Relaxed surfaces of InGa2AlO6 (C2/c)

Miller indices refer to the conventional cell with roughly a = 9.5 Å, b = 9.1 Å, c = 5.3 Å, beta = 98.2°. A slab's termination, or an adsorbate's site, needn't be the most stable one. Unless it was free, the lattice is the bulk crystal's, which may come from another functional.

A (110) slab with H added as an adsorbate (4 Al, 8 Ga, 1 H, 4 In and 24 O atoms, net moment 0.8 μB), relaxed in RPBE with the first 30 atoms held:
41
Lattice="5.3457 0 0 0.7086 6.6291 0 0 0 27.3989" pbc="T T F"
O 3.882 1.192 5.886
In 3.897 6.085 6.644
O 2.954 4.117 6.764
Ga 3.984 2.551 7.14
O 1.974 6.422 7.422
O 0.524 2.922 7.587
Al 1.439 4.648 7.88
O 5.081 5.35 8.265
Ga 1.262 1.379 8.434
O 3.138 1.802 8.764
O 2.225 4.584 9.545
Ga 4.071 5.014 9.792
O 0.251 1.001 9.962
Al 3.987 1.76 10.528
O 4.87 3.518 10.614
O 3.985 6.486 10.987
Ga 1.36 3.812 11.058
O 2.428 2.354 11.421
In 1.326 0.553 11.759
O 1.264 5.192 12.357
O 4.79 1.437 12.542
In 4.729 6.076 13.14
O 3.627 4.275 13.478
Ga 4.694 2.817 13.841
O 2.069 0.143 13.911
O 1.184 3.111 14.285
Al 2.068 4.869 14.371
O 5.803 5.628 14.937
Ga 1.983 1.616 15.107
O 3.829 2.045 15.354
O 2.913 4.865 16.108
Ga 4.771 5.316 16.461
O 1.014 1.303 16.688
Al 4.646 1.978 17.012
O 5.552 3.757 17.252
O 4.018 0.221 17.553
Ga 2.067 3.997 17.586
O 3.256 2.656 18.096
In 2.156 0.778 18.527
O 2.072 5.291 19.013
H 1.153 5.42 19.312

A (110) slab with H added as an adsorbate (4 Al, 8 Ga, 1 H, 4 In and 24 O atoms, net moment 0.8 μB), relaxed in RPBE with the first 30 atoms held:
41
Lattice="5.3457 0 0 0.7086 6.6291 0 0 0 27.3989" pbc="T T F"
O 3.882 1.192 5.886
In 3.897 6.085 6.644
O 2.954 4.117 6.764
Ga 3.984 2.551 7.14
O 1.974 6.422 7.422
O 0.524 2.922 7.587
Al 1.439 4.648 7.88
O 5.081 5.35 8.265
Ga 1.262 1.379 8.434
O 3.138 1.802 8.764
O 2.225 4.584 9.545
Ga 4.071 5.014 9.792
O 0.251 1.001 9.962
Al 3.987 1.76 10.528
O 4.87 3.518 10.614
O 3.985 6.486 10.987
Ga 1.36 3.812 11.058
O 2.428 2.354 11.421
In 1.326 0.553 11.759
O 1.264 5.192 12.357
O 4.79 1.437 12.542
In 4.729 6.076 13.14
O 3.627 4.275 13.478
Ga 4.694 2.817 13.841
O 2.069 0.143 13.911
O 1.184 3.111 14.285
Al 2.068 4.869 14.371
O 5.803 5.628 14.937
Ga 1.983 1.616 15.107
O 3.829 2.045 15.354
O 2.952 4.833 16.094
Ga 4.755 5.38 16.422
O 0.99 1.406 16.697
Al 4.579 1.798 17.001
O 3.945 0.2 17.534
O 5.693 3.997 17.503
Ga 2.371 4.205 17.832
O 3.401 2.664 18.119
H 5.32 4.108 18.403
In 2.09 0.778 18.651
O 2.39 5.425 19.157

A (110) slab (4 Al, 8 Ga, 4 In and 24 O atoms), relaxed in RPBE with the first 30 atoms held:
40
Lattice="5.3457 0 0 0.7086 6.6291 0 0 0 27.3989" pbc="T T F"
O 3.882 1.192 5.886
In 3.897 6.085 6.644
O 2.954 4.117 6.764
Ga 3.984 2.551 7.14
O 1.974 6.422 7.422
O 0.524 2.922 7.587
Al 1.439 4.648 7.88
O 5.081 5.35 8.265
Ga 1.262 1.379 8.434
O 3.138 1.802 8.764
O 2.225 4.584 9.545
Ga 4.071 5.014 9.792
O 0.251 1.001 9.962
Al 3.987 1.76 10.528
O 4.87 3.518 10.614
O 3.985 6.486 10.987
Ga 1.36 3.812 11.058
O 2.428 2.354 11.421
In 1.326 0.553 11.759
O 1.264 5.192 12.357
O 4.79 1.437 12.542
In 4.729 6.076 13.14
O 3.627 4.275 13.478
Ga 4.694 2.817 13.841
O 2.069 0.143 13.911
O 1.184 3.111 14.285
Al 2.068 4.869 14.371
O 5.803 5.628 14.937
Ga 1.983 1.616 15.107
O 3.829 2.045 15.354
O 2.917 4.825 16.135
Ga 4.793 5.246 16.465
O 0.973 1.278 16.633
Al 4.616 1.981 17.018
O 5.531 3.704 17.312
O 4.081 0.205 17.476
Ga 2.07 4.076 17.76
O 3.1 2.51 18.135
In 2.159 0.543 18.255
O 2.173 5.437 19.012

A (110) slab (4 Al, 8 Ga, 4 In and 24 O atoms), relaxed in r2SCAN:
40
Lattice="5.2496 0 0 0.6689 6.4796 0 0 0 27.1058" pbc="T T F"
O 3.854 1.166 7.16
In 3.837 5.935 7.874
O 2.92 4.017 8.023
Ga 3.937 2.494 8.39
O 1.938 6.279 8.629
O 0.524 2.863 8.82
Al 1.411 4.545 9.09
O 4.989 5.236 9.48
Ga 1.26 1.344 9.627
O 3.092 1.761 9.966
O 2.181 4.482 10.732
Ga 3.992 4.892 10.967
O 0.261 0.965 11.114
Al 3.927 1.709 11.699
O 4.786 3.429 11.768
O 3.9 6.334 12.132
Ga 1.333 3.717 12.211
O 2.387 2.297 12.572
In 1.307 0.525 12.876
O 1.21 5.07 13.477
O 4.708 1.41 13.629
In 4.612 5.955 14.23
O 3.532 4.183 14.534
Ga 4.586 2.762 14.895
O 2.019 0.146 14.974
O 1.133 3.051 15.338
Al 1.992 4.77 15.407
O 5.658 5.514 15.992
Ga 1.926 1.588 16.139
O 3.737 1.998 16.373
O 2.826 4.718 17.139
Ga 4.658 5.135 17.479
O 0.93 1.244 17.626
Al 4.508 1.935 18.015
O 5.394 3.616 18.286
O 3.98 0.201 18.476
Ga 1.982 3.985 18.716
O 2.998 2.463 19.083
In 2.082 0.545 19.232
O 2.064 5.313 19.946

A (101) slab (10 Al, 20 Ga, 10 In and 60 O atoms), relaxed in r2SCAN:
100
Lattice="8.9911 0 0 0 11.4235 0 0 0 24.8862" pbc="T T F"
O 1.934 1.693 7.769
O 2.562 7.405 7.769
O 8.68 4.618 8.132
O 4.806 10.329 8.132
In 3.667 0.682 8.242
O 5.533 1.747 8.173
O 8.454 1.791 8.205
O 5.458 4.954 8.165
In 0.828 6.393 8.242
O 5.033 7.502 8.205
O 7.954 7.459 8.173
O 8.029 10.666 8.165
Ga 0.676 0.298 8.377
Ga 0.873 3.145 8.355
O 2.38 4.746 8.424
Ga 3.819 6.01 8.377
Ga 3.622 8.857 8.355
O 2.115 10.457 8.424
Al 7.043 0.82 8.542
Al 6.443 6.532 8.542
Ga 5.392 3.361 9.185
Ga 8.095 9.073 9.185
O 3.769 3.134 10.121
O 0.726 8.846 10.121
O 6.761 0.407 10.227
O 6.725 6.119 10.227
O 0.722 0.191 10.294
O 1.017 3.359 10.259
In 8.205 4.632 10.28
O 3.774 5.903 10.294
O 3.479 9.071 10.259
In 5.282 10.344 10.28
O 3.556 0.276 10.356
Al 2.487 4.588 10.366
O 0.94 5.987 10.356
Al 2.008 10.3 10.366
O 6.65 3.262 10.53
O 6.837 8.974 10.53
Ga 8.208 0.276 11.347
Ga 5.279 5.988 11.347
Ga 3.706 1.784 11.406
Ga 0.789 7.496 11.406
O 2.418 4.467 12.197
O 2.078 10.179 12.197
O 5.287 1.682 12.393
O 8.115 1.794 12.426
In 0.861 3.099 12.443
Al 6.536 3.099 12.443
O 8.199 7.394 12.393
O 5.371 7.506 12.426
In 3.634 8.81 12.443
Al 6.951 8.81 12.443
O 8.115 4.403 12.46
O 5.287 4.515 12.494
O 5.371 10.115 12.46
O 8.199 10.227 12.494
O 2.418 1.73 12.689
O 2.078 7.442 12.689
Ga 5.279 0.209 13.539
Ga 3.706 4.413 13.48
Ga 8.208 5.921 13.539
Ga 0.789 10.125 13.48
O 6.65 2.935 14.357
O 6.837 8.647 14.357
O 0.94 0.21 14.53
Al 2.487 1.609 14.52
O 3.556 5.922 14.53
Al 2.008 7.321 14.52
O 3.774 0.294 14.592
In 8.205 1.565 14.606
O 1.017 2.838 14.628
O 0.722 6.006 14.592
In 5.282 7.277 14.606
O 3.479 8.55 14.628
O 6.725 0.078 14.66
O 6.761 5.79 14.66
O 3.769 3.063 14.765
O 0.726 8.775 14.765
Ga 5.392 2.836 15.701
Ga 8.095 8.548 15.701
Al 7.043 5.377 16.344
Al 6.443 11.089 16.344
Ga 3.819 0.187 16.509
O 2.38 1.452 16.462
Ga 0.873 3.052 16.531
Ga 0.676 5.899 16.509
O 2.115 7.163 16.462
Ga 3.622 8.764 16.531
In 3.667 5.516 16.644
In 0.828 11.227 16.644
O 5.458 1.243 16.721
O 8.454 4.407 16.681
O 5.533 4.45 16.713
O 8.029 6.955 16.721
O 5.033 10.118 16.681
O 7.954 10.162 16.713
O 8.68 1.58 16.754
O 4.806 7.291 16.754
O 1.934 4.504 17.117
O 2.562 10.216 17.117

A (22-1) slab (8 Al, 16 Ga, 8 In and 48 O atoms), relaxed in r2SCAN:
80
Lattice="6.5141 0 0 -0.7691 11.7486 0 0 0 26.064" pbc="T T F"
O 1.569 5.686 7.724
O 0.962 8.98 7.672
O 3.31 10.227 7.916
O -0.162 11.246 8.171
Ga 1.36 7.435 8.33
Al 1.616 10.537 8.283
O 2.84 0.778 8.36
O 5.595 2.512 8.437
In 0.899 1.464 8.641
In -0.216 4.51 8.711
O 4.418 5.52 8.704
Ga 4.806 10.459 8.798
Ga 2.731 4.98 8.969
O 1.691 3.473 9.117
Ga 4.219 1.489 9.31
O 0.004 6.603 9.458
Al 4.692 7.142 9.553
O 2.859 7.545 9.617
O 5.221 8.846 9.648
O 5.097 0.091 10.206
O 1.505 10.318 10.166
O 3.697 2.761 10.648
O 1.228 1.5 10.735
Ga 2.459 8.901 10.89
Al 1.847 3.167 11.037
O -0.021 3.976 11.012
O 2.419 5.08 11.02
Ga 1.001 11.642 11.34
O 4.858 6.737 11.372
In 0.45 6.018 11.452
In 5.67 8.857 11.69
Ga 5.072 3.114 11.832
O 1.142 8.011 11.903
O 3.75 9.708 11.89
Al 4.19 11.52 12.065
Ga 3.576 5.807 12.336
O -0.428 10.879 12.251
O 3.18 0.311 12.477
O 5.472 1.519 12.596
O 1.864 3.049 12.935
O 4.42 4.343 13.129
O 0.813 5.872 13.468
O 3.104 7.08 13.587
Ga 2.709 1.585 13.728
O 5.943 8.261 13.813
Al 1.324 7.62 13.999
Ga 1.212 4.277 14.232
O 1.765 9.432 14.174
O 4.373 11.129 14.161
In -0.155 10.283 14.374
In 5.834 1.373 14.612
O 1.426 0.655 14.692
Ga 4.514 7.498 14.724
O 3.865 2.311 15.044
Al 4.437 4.225 15.027
O -0.209 3.416 15.052
Ga 3.056 10.239 15.174
O 5.056 5.891 15.329
O 2.587 4.63 15.416
O 1.187 7.3 15.858
O 4.01 8.822 15.898
O 0.294 10.294 16.416
O 2.656 11.595 16.447
Al 1.592 0.25 16.511
O 6.28 0.789 16.606
Ga 2.065 5.902 16.754
O 4.593 3.918 16.947
Ga 3.553 2.411 17.095
Ga 0.709 8.681 17.266
O 1.866 1.872 17.36
In -0.014 2.881 17.353
In 5.385 5.927 17.423
O 0.69 4.88 17.627
O 3.444 6.613 17.704
Ga 4.155 11.705 17.734
Al 3.898 8.603 17.781
O 5.677 7.894 17.893
O 2.205 8.913 18.148
O 4.715 1.706 18.34
O 4.553 10.16 18.392

A (31-1) slab (8 Al, 16 Ga, 8 In and 48 O atoms), relaxed in r2SCAN:
80
Lattice="7.9353 0 0 -2.0633 10.205 0 0 0 25.2033" pbc="T T F"
O 3.645 8.395 6.811
O 0.245 0.334 7.043
Al 4.712 9.509 7.575
Ga 3.128 7.085 7.867
Ga 1.767 0.125 8.074
O 5.811 0.712 8.063
In 7.375 2.088 8.083
O 1.137 3.301 8.228
O 0.203 8.664 8.195
O 4.524 6.045 8.284
O 2.995 1.29 8.819
O 6.323 3.721 8.825
O 1.743 6.449 8.89
In 0.107 4.943 8.96
O 5.312 8.791 9.131
Ga 4.571 0.545 9.407
Ga 5.485 6.942 9.5
O 0.614 1.198 9.663
Al 0.691 7.95 9.746
Al 1.999 2.534 9.849
O -0.69 6.655 9.755
O 2.334 8.947 9.783
O 3.437 3.689 9.909
Ga 5.208 3.447 10.267
Ga -1.886 9.845 10.484
In 2.64 5.411 10.722
O 5.324 1.636 10.752
O 0.925 4.005 10.766
O 4.373 6.683 10.998
O -0.215 9.198 10.974
O 1.392 7.052 11.455
O 5.977 4.492 11.64
In 3.125 8.372 11.631
O 2.425 1.904 11.692
O 4.805 9.738 11.799
Ga -0.282 3.84 12.2
Ga 2.577 0.136 12.273
Al 5.758 1.098 12.535
O 2.286 10.068 12.534
O 7.34 2.093 12.6
O 3.437 4.799 12.603
Al 5.019 5.794 12.668
O 6.428 7.028 12.67
Ga 0.265 6.756 12.931
Ga 3.124 3.051 13.004
O 3.908 7.359 13.405
O 0.416 4.988 13.511
O 4.8 2.4 13.564
In 5.588 8.725 13.572
O -0.614 10.045 13.748
O 6.404 0.209 14.205
O 0.993 7.899 14.229
O 1.916 2.886 14.437
In 0.202 1.481 14.481
O 5.453 5.256 14.452
Ga 2.664 7.252 14.72
Ga 5.569 3.445 14.936
O -0.596 3.203 15.294
O 3.531 0.237 15.449
Al 0.843 4.358 15.354
O -1.556 8.15 15.42
O 2.227 5.694 15.541
Al 0.087 9.146 15.458
Ga 3.228 10.154 15.703
Ga 6.206 6.347 15.796
O 3.402 8.305 16.072
In 2.734 1.949 16.244
O 1.098 0.443 16.314
O 4.454 3.171 16.378
O -0.153 5.602 16.384
O 6.252 0.846 16.919
O 1.704 3.59 16.975
O 0.575 8.432 17.008
In 3.402 4.804 17.12
O 4.966 6.179 17.14
Ga 1.075 6.767 17.13
Ga 5.586 10.012 17.337
Al 4.002 7.587 17.628
O 2.597 6.557 18.161
O 5.069 8.702 18.392

A (24-1) slab (12 Al, 24 Ga, 12 In and 72 O atoms), relaxed in r2SCAN:
120
Lattice="8.7758 0 0 -1.216 13.0214 0 0 0 27.103" pbc="T T F"
O 7.074 8.851 6.959
O 1.026 7.099 7.375
O 6.433 12.025 7.448
Ga -0.112 8.44 7.657
Al 6.967 10.415 7.727
O -0.006 10.446 7.983
O 0.042 1.749 8.152
In 8.163 3.591 8.603
O 2.806 0.12 8.831
Ga 7.809 0.189 8.754
O 7.904 5.578 8.783
Ga 1.05 6.095 8.905
In 1.995 2.015 8.988
O 3.896 11.878 9.083
Ga 0.613 11.627 9.222
O 1.398 4.174 9.252
O 6.234 9.886 9.345
O 4.036 2.303 9.439
Al 4.53 0.436 9.56
O 6.405 1.116 9.634
O 2.457 7.07 9.716
O 0.084 8.261 9.709
O -0.99 12.433 10.041
O 5.197 5.09 10.095
Ga 4.696 10.65 10.051
Al 1.832 8.676 10.259
O 1.561 10.466 10.328
In 4.395 6.972 10.427
Ga 7.358 9.017 10.542
O 3.782 9.068 10.634
O 7.936 3.447 10.733
Ga 4.299 3.594 10.73
In 7.17 5.529 10.795
O 1.576 2.156 11.038
Ga 6.905 1.966 11.222
O 6.42 7.524 11.17
O 4.017 0.227 11.322
Al 1.07 3.904 11.33
O 0.481 5.695 11.346
O 5.322 11.568 11.614
O 2.875 4.397 11.666
O 7.781 10.314 11.763
Al 7.165 12.07 11.802
O 5.396 2.76 12.017
Ga 2.487 0.974 12.07
O 1.649 8.395 12.084
O 7.884 0.798 12.203
In 1 10.509 12.353
Ga 3.906 12.362 12.529
O 4.338 6.817 12.623
O 0.27 12.521 12.59
Ga 0.742 6.879 12.72
In 3.663 8.887 12.845
O 6.766 5.498 12.881
O 0.489 3.609 13.132
Ga 3.391 5.323 13.205
O 2.973 10.897 13.196
Al 6.233 7.232 13.269
O 5.669 9 13.356
O -0.706 7.704 13.537
O 3.031 1.954 13.566
O 5.431 0.659 13.747
Al 4.867 2.426 13.834
Ga 7.709 4.336 13.898
O 6.911 11.782 13.907
O 1.835 6.049 13.971
O 4.334 4.16 14.222
In 7.437 0.771 14.258
Ga 1.583 2.779 14.383
O 6.762 2.842 14.48
O 0.838 10.159 14.513
Ga 5.978 10.318 14.574
In 0.108 12.171 14.75
O 3.217 8.86 14.9
O 0.675 1.263 15.019
Ga -0.162 8.684 15.033
O 5.704 6.899 15.086
Al 2.72 10.61 15.301
O 2.103 12.366 15.34
O 8.225 5.262 15.437
O 4.562 11.112 15.489
O 1.844 3.963 15.757
Al 1.255 5.755 15.773
O 7.083 9.431 15.781
O 4.68 2.134 15.933
Ga 4.195 7.693 15.881
O 0.749 7.503 16.065
In 3.93 4.129 16.308
Ga 6.801 6.064 16.373
O 3.164 6.212 16.37
O 7.319 0.591 16.469
Ga 3.742 0.641 16.561
In 6.705 2.686 16.676
Al 0.493 0.982 16.844
O -0.452 12.213 16.775
O 5.903 4.569 17.008
O 2.099 10.247 17.062
Ga 5.188 12.03 17.052
O 2.241 1.398 17.394
O -0.132 2.589 17.387
O 4.695 8.543 17.469
Al 6.57 9.223 17.543
O 7.065 7.356 17.664
O 3.65 12.794 17.758
O 0.927 5.484 17.851
Ga 0.495 11.053 17.881
O 5.988 10.802 18.02
In 0.329 7.644 18.115
Ga 1.275 3.563 18.198
O 3.196 4.081 18.32
O -0.481 9.539 18.272
Ga 3.291 9.47 18.349
In 2.937 6.067 18.5
O 2.282 7.91 18.951
O 1.114 12.234 19.12
Ga 2.436 1.219 19.446
Al 2.917 12.264 19.376
O 1.298 2.559 19.728
O 3.451 10.654 19.655
O 4.027 0.807 20.144

A (100) slab (6 Al, 12 Ga, 6 In and 36 O atoms), relaxed in r2SCAN:
60
Lattice="5.2496 0 0 0 8.9911 0 0 0 27.1049" pbc="T T F"
O 3.312 3.776 7.609
O 0.687 5.215 7.609
O 0.253 2.333 7.719
O 2.878 6.658 7.719
O 3.161 1.008 7.843
Ga 1.516 3.599 7.803
Ga 4.141 5.392 7.803
O 0.536 7.983 7.843
In 1.282 0.747 8.652
In 3.907 8.245 8.652
Al 3.955 2.382 8.78
Al 1.33 6.609 8.78
O 2.176 2.588 9.593
O 4.801 6.403 9.593
O 4.7 0.958 9.949
O 2.075 8.033 9.949
O 4.694 3.691 10.085
O 2.07 5.3 10.085
Ga 1.224 3.711 10.651
Ga 3.848 5.28 10.651
Ga 4.61 0.825 11.785
Ga 1.985 8.166 11.785
O 1.165 0.775 12.318
O 3.79 8.216 12.318
O 3.547 2.116 12.541
O 1.237 3.588 12.485
O 3.862 5.403 12.485
O 0.922 6.875 12.541
Al 1.981 1.957 13.552
In 4.606 3.617 13.552
In 1.981 5.375 13.552
Al 4.606 7.034 13.552
O 0.415 2.116 14.563
O 2.725 3.588 14.62
O 0.1 5.403 14.62
O 3.04 6.875 14.563
O 2.797 0.775 14.787
O 0.173 8.216 14.787
Ga 4.602 0.825 15.32
Ga 1.977 8.166 15.32
Ga 2.739 3.711 16.454
Ga 0.114 5.28 16.454
O 4.518 3.691 17.02
O 1.893 5.3 17.02
O 4.513 0.958 17.156
O 1.888 8.033 17.156
O 1.787 2.588 17.512
O 4.411 6.403 17.512
Al 0.007 2.382 18.324
Al 2.632 6.609 18.324
In 2.68 0.747 18.453
In 0.055 8.245 18.453
O 0.801 1.008 19.262
Ga 2.447 3.599 19.302
Ga 5.072 5.392 19.302
O 3.426 7.983 19.262
O 3.709 2.333 19.386
O 1.084 6.658 19.386
O 0.65 3.776 19.496
O 3.275 5.215 19.496

A (111) slab (6 Al, 12 Ga, 6 In and 36 O atoms), relaxed in r2SCAN:
60
Lattice="6.5141 0 0 -0.8481 8.7347 0 0 0 25.7395" pbc="T T F"
O 5.462 2.102 7.538
O 2.026 6.007 7.722
O 3.42 3.369 7.852
O 0.007 8.111 7.85
In 0.626 1.37 8.329
Ga 5.299 3.777 8.393
Al 2.307 4.542 8.492
Ga 3.909 1.629 8.607
Ga 1.655 7.513 8.582
O 3.321 8.458 8.571
O 0.724 3.615 8.855
O 4.958 5.354 9.211
In 5.078 7.446 9.311
O 2.31 1.333 9.452
O 4.711 2.825 10.155
O 6.448 0.651 10.337
O 2.606 4.724 10.268
O 0.887 7.491 10.328
Ga 1.144 3.708 10.726
Al 4.33 4.697 10.918
Al 1.83 0.562 11.086
Ga 5.125 1.441 11.372
O 4.535 6.59 11.382
O 3.671 0.278 11.528
O -0.249 4.564 11.574
O 1.679 2.337 11.793
In 0.146 6.601 12.104
Ga 3.281 7.475 12.454
O 3.891 4.11 12.615
O 0.343 8.595 12.666
O 5.553 1.865 13.074
O 2.005 6.35 13.124
Ga 2.615 2.985 13.285
In 5.75 3.859 13.635
O 4.217 8.123 13.947
O 3.073 1.448 14.212
O -0.37 5.896 14.165
Ga 1.619 0.284 14.368
O 1.361 3.87 14.357
Al 4.914 1.163 14.654
Al 1.566 5.763 14.821
Ga 4.752 6.752 15.013
O 0.296 1.074 15.403
O 5.009 2.969 15.412
O 3.29 5.736 15.471
O 1.185 7.635 15.585
O 4.434 0.392 16.287
In 0.818 3.013 16.429
O 0.938 5.106 16.529
O 5.172 6.845 16.884
Ga 2.836 0.096 17.132
O 2.575 2.002 17.168
Ga 4.241 2.947 17.157
Al 3.589 5.918 17.248
Ga 0.597 6.683 17.347
In 6.118 0.355 17.41
O 5.889 2.349 17.889
O 2.476 7.091 17.887
O 3.87 4.453 18.017
O 0.434 8.358 18.202

A (11-1) slab (6 Al, 12 Ga, 6 In and 36 O atoms), relaxed in r2SCAN:
60
Lattice="6.5141 0 0 -0.23 7.9319 0 0 0 27.9052" pbc="T T F"
O 3.45 3.693 7.421
O 0.205 4.616 7.9
Ga 5.064 3.633 8.227
Al 1.976 4.143 8.174
O 5.874 2.054 8.317
O 2.33 5.855 8.677
In 0.353 6.409 8.98
O 5.022 7.235 9.228
O 1.829 3.176 9.717
Ga 3.713 6.105 9.827
O 4.562 4.476 10.047
In 5.815 1.158 10.08
O 1.325 0.277 10.166
Ga 2.436 1.631 10.557
O 4.107 1.955 10.967
O 0.643 5.795 10.994
Ga 1.157 4.111 11.166
O 3.114 6.895 11.439
O 6.317 2.945 11.561
Al 4.492 3.626 11.704
Al 1.266 7.205 11.918
O 5.946 7.893 12.167
O 2.642 3.982 12.294
O 2.041 1.047 12.573
Ga 4.506 6.847 12.662
O 4.974 5.092 12.766
In 0.069 1.73 13.272
O 4.606 2.561 13.504
O 1.325 6.356 13.636
Ga 3.281 1.342 13.95
Ga 2.155 4.69 13.955
O 3.881 7.608 14.269
O 0.83 3.471 14.401
In 5.367 4.302 14.633
O 0.461 0.94 15.14
Ga 0.7 7.117 15.244
O 3.395 4.985 15.332
O 2.794 2.05 15.611
O 5.774 6.071 15.738
Al 3.94 6.759 15.987
Al 0.944 2.406 16.201
O 5.633 3.087 16.344
O 2.092 7.069 16.466
Ga 4.279 1.921 16.739
O 4.793 0.237 16.911
O 1.329 4.077 16.938
Ga 3 4.401 17.348
O 4.111 5.755 17.739
In 6.135 4.874 17.826
O 0.874 1.556 17.858
Ga 1.493 7.859 18.078
O 3.607 2.856 18.188
O 0.183 6.729 18.678
In 4.853 7.555 18.925
O 3.106 0.177 19.228
O 6.076 3.978 19.588
Al 3.459 1.889 19.731
Ga 0.372 2.399 19.678
O 5.23 1.416 20.005
O 1.986 2.339 20.484

A (120) slab (12 Al, 24 Ga, 12 In and 72 O atoms), relaxed in r2SCAN:
120
Lattice="5.2496 0 0 -2.574 20.7183 0 0 0 29.2265" pbc="T T F"
O 0.408 13.757 7.162
O -0.676 16.749 7.31
Ga 0.361 15.411 7.917
Al -2.11 17.298 8.125
O 1.827 18.467 8.147
In -0.152 12.323 8.382
O 2.191 15.767 8.387
O 3.151 12.795 8.953
O 0.004 7.553 9.145
O -1.019 10.504 9.104
Ga 3.043 14.542 9.488
Ga 0.627 18.427 9.463
O -1.201 18.027 9.566
O -0.384 15.067 9.725
Ga 0.03 9.205 9.908
Al 2.7 11.319 9.953
O 1.011 12.087 10.123
O 1.866 9.642 10.224
O 0.437 20.146 10.336
In -0.644 6.168 10.382
O 1.389 17.304 10.836
In 1.265 0.266 10.865
O 2.685 6.676 10.975
O 2.096 14.692 11.048
O 3.716 4.331 11.089
O 4.873 1.396 11.244
Ga -2.052 17.671 11.166
Al 0.532 15.635 11.296
Ga 2.63 8.465 11.455
O 3.482 11.788 11.528
O -0.786 8.938 11.644
Ga 0.04 12.271 11.645
Ga 4.785 3.116 11.987
Al 2.199 5.203 11.963
O -0.986 16.47 12.01
O -2.122 19.361 12.002
O 0.498 5.917 12.122
O 1.375 3.498 12.223
In 1.3 20.43 12.329
O -0.119 13.979 12.352
O 0.868 11.11 12.833
In 3.21 14.846 12.804
O 2.033 0.649 12.885
O 1.641 8.558 12.989
Ga 2.657 11.522 13.179
Al 0.053 9.463 13.311
O 1.369 15.934 13.277
O 0.201 18.892 13.304
O 2.971 5.621 13.536
Ga 2.1 2.384 13.556
O 3.924 2.832 13.648
Ga -0.477 6.124 13.656
O 3.751 10.295 13.938
Al -1.374 19.65 13.895
O 2.497 13.184 13.997
Ga 1.223 17.599 14.033
O 2.307 20.579 14.198
O -0.611 7.842 14.297
In 0.637 14.261 14.423
O -2.234 18.03 14.4
O 0.329 4.941 14.827
In 2.707 8.71 14.804
O -1.294 15.13 14.929
O 1.037 2.393 15.028
Ga 2.122 5.373 15.193
O 0.847 9.788 15.23
Al 4.719 3.322 15.332
O -0.406 12.676 15.288
Ga -1.428 16.847 15.571
O -0.58 20.139 15.578
O 0.374 17.351 15.69
Ga 1.245 20.588 15.67
O 3.144 4.08 15.923
O 1.976 7.037 15.949
Al 3.291 13.509 15.916
Ga 0.687 11.449 16.047
O 1.704 14.414 16.237
O 3.886 1.604 16.342
In 0.135 8.126 16.422
O 2.477 11.862 16.393
In 2.045 2.541 16.897
O 3.464 8.992 16.874
O 1.97 19.474 17.004
O 2.847 17.055 17.105
O 0.217 3.611 17.224
O 4.33 6.502 17.216
Ga -1.441 19.856 17.239
Al 1.146 17.769 17.264
Ga 3.305 10.701 17.582
O -1.119 14.033 17.583
O -0.138 11.183 17.699
Ga 0.714 14.506 17.772
Al 2.813 7.337 17.931
O 1.046 0.857 17.982
Ga 0.147 5.301 18.06
O -0.372 18.641 18.137
O 1.249 8.28 18.178
O 0.659 16.296 18.252
In 4.654 1.987 18.361
O 1.956 5.668 18.39
In -1.261 16.804 18.845
O 2.908 2.826 18.89
O 1.478 13.33 19.003
O 2.334 10.885 19.104
Al 0.644 11.653 19.274
Ga 3.314 13.766 19.318
O 3.728 7.905 19.502
O 4.545 4.944 19.661
Ga 0.302 8.429 19.738
Ga 2.717 4.544 19.763
O -0.886 12.467 20.123
O -1.909 15.418 20.082
O 0.194 10.177 20.274
O 1.153 7.205 20.84
In 3.496 10.648 20.845
O 1.517 4.504 21.08
Al 0.205 5.673 21.102
Ga 2.983 7.56 21.31
O 4.021 6.223 21.916
O 2.937 9.215 22.064
